Relaxed structures from a DFT study of the aqueous cleavage of the Si-Si bond of Si(SiH3)F2-SiH3 (a cluster model of silicon) by water (helped by NH3); 3 further explicit waters

They can include metastable forms and fragments. Learned potentials proposed many of the starting structures.

The reactants' complex (2 F, 17 H, 1 N, 4 O and 3 Si atoms, singlet), relaxed in B3LYP-D4 in a continuum of water:
27
pbc="F F F"
F 1.873 1.251 -0.391
Si 0.722 1.219 -1.55
F 1.473 2.206 -2.652
Si -1.197 2.434 -0.955
Si 0.622 -0.849 -2.661
O 2.483 -0.257 2.897
N -2.758 -1.277 -0.131
O 1.661 -2.058 0.998
O -0.269 -0.275 0.205
O 0.034 0.961 2.643
H -1.187 2.746 0.497
H -1.271 3.712 -1.714
H -2.403 1.629 -1.273
H -0.764 -1.377 -2.616
H 1.028 -0.697 -4.084
H 1.536 -1.822 -2.01
H 2.282 -0.967 2.237
H 2.625 -0.722 3.736
H -2.812 -2.288 0.015
H -3.447 -0.853 0.495
H -3.081 -1.1 -1.085
H 2.268 -2.19 0.254
H 0.94 -1.482 0.637
H -0.247 0.194 1.076
H -1.208 -0.651 0.098
H 0.938 0.6 2.822
H 0.161 1.913 2.511

The products' complex (2 F, 17 H, 1 N, 4 O and 3 Si atoms, singlet), relaxed in B3LYP-D4 in a continuum of water:
27
pbc="F F F"
F -0.291 -0.174 -0.445
Si 0.639 -1.498 0.125
F 1.625 -2.829 0.718
Si -0.868 -3.099 -0.704
Si -3.183 0.221 0.705
O 0.44 3.13 -0.148
N 1.578 1.487 -2.106
O 0.624 1.782 2.218
O 0.504 -0.886 1.697
O 1.932 -0.942 -0.812
H -0.164 -4.107 -1.551
H -1.983 -2.554 -1.528
H -1.495 -3.865 0.413
H -2.751 -1.144 1.081
H -3.198 0.371 -0.769
H -4.566 0.433 1.212
H 0.527 2.668 0.726
H 0.859 3.994 -0.023
H 1.181 2.144 -1.389
H 1.774 0.56 -1.656
H 0.897 1.358 -2.862
H -2.296 1.234 1.322
H 0.588 0.809 2.035
H 1.482 1.925 2.645
H 0.969 -1.419 2.358
H 2.736 -1.478 -0.759
H 2.44 1.878 -2.501

An intermediate (2 F, 17 H, 1 N, 4 O and 3 Si atoms, singlet), relaxed in B3LYP-D4 in a continuum of water:
27
pbc="F F F"
F -0.261 2.294 -0.345
Si 0.769 0.889 -0.829
F 1.777 -0.512 -1.241
Si -1.108 -0.293 -1.635
Si 1.975 2.354 -2.222
O -2.237 1.787 1.46
N 0.381 -1.691 1.947
O -2.337 -0.918 1.989
O 1.273 0.721 0.786
O 1.472 -3.076 -0.324
H -0.948 -0.526 -3.101
H -1.225 -1.64 -1.008
H -2.413 0.399 -1.446
H 1.083 2.922 -3.275
H 2.501 3.512 -1.442
H 3.133 1.731 -2.922
H 0.939 1.429 1.358
H -2.035 2.289 2.264
H 0.83 -0.789 1.678
H 0.711 -1.999 2.867
H 0.643 -2.387 1.221
H -2.896 -1.307 1.299
H -2.307 0.049 1.779
H -0.653 -1.536 1.967
H -1.527 2.028 0.825
H 1.604 -2.195 -0.737
H 0.854 -3.535 -0.913

An intermediate (2 F, 17 H, 1 N, 4 O and 3 Si atoms, singlet), relaxed in B3LYP-D4 in a continuum of water:
27
pbc="F F F"
F 0.805 0.388 -3.274
Si 1.004 1.368 -2.003
F 1.698 2.671 -2.672
Si -1.037 1.977 -1.044
Si 1.805 1.796 1.916
O -2.855 -1.509 0.505
N -0.381 -1.31 1.849
O -1.306 -1.811 -1.727
O 1.161 -1.933 -0.45
O 2.036 0.639 -0.998
H -0.867 3.297 -0.388
H -1.41 0.963 -0.033
H -2.091 2.07 -2.086
H 0.614 1.289 2.725
H 1.576 3.284 2.114
H 2.884 1.582 2.963
H -2.387 -1.62 -0.361
H -3.314 -0.658 0.433
H 0.271 -1.607 1.091
H -0.307 -1.948 2.648
H -0.131 -0.358 2.155
H -1.457 -2.596 -2.275
H -0.406 -1.932 -1.344
H 1.806 -2.647 -0.561
H 1.63 -1.095 -0.668
H 2.015 1.026 0.021
H -1.357 -1.325 1.467
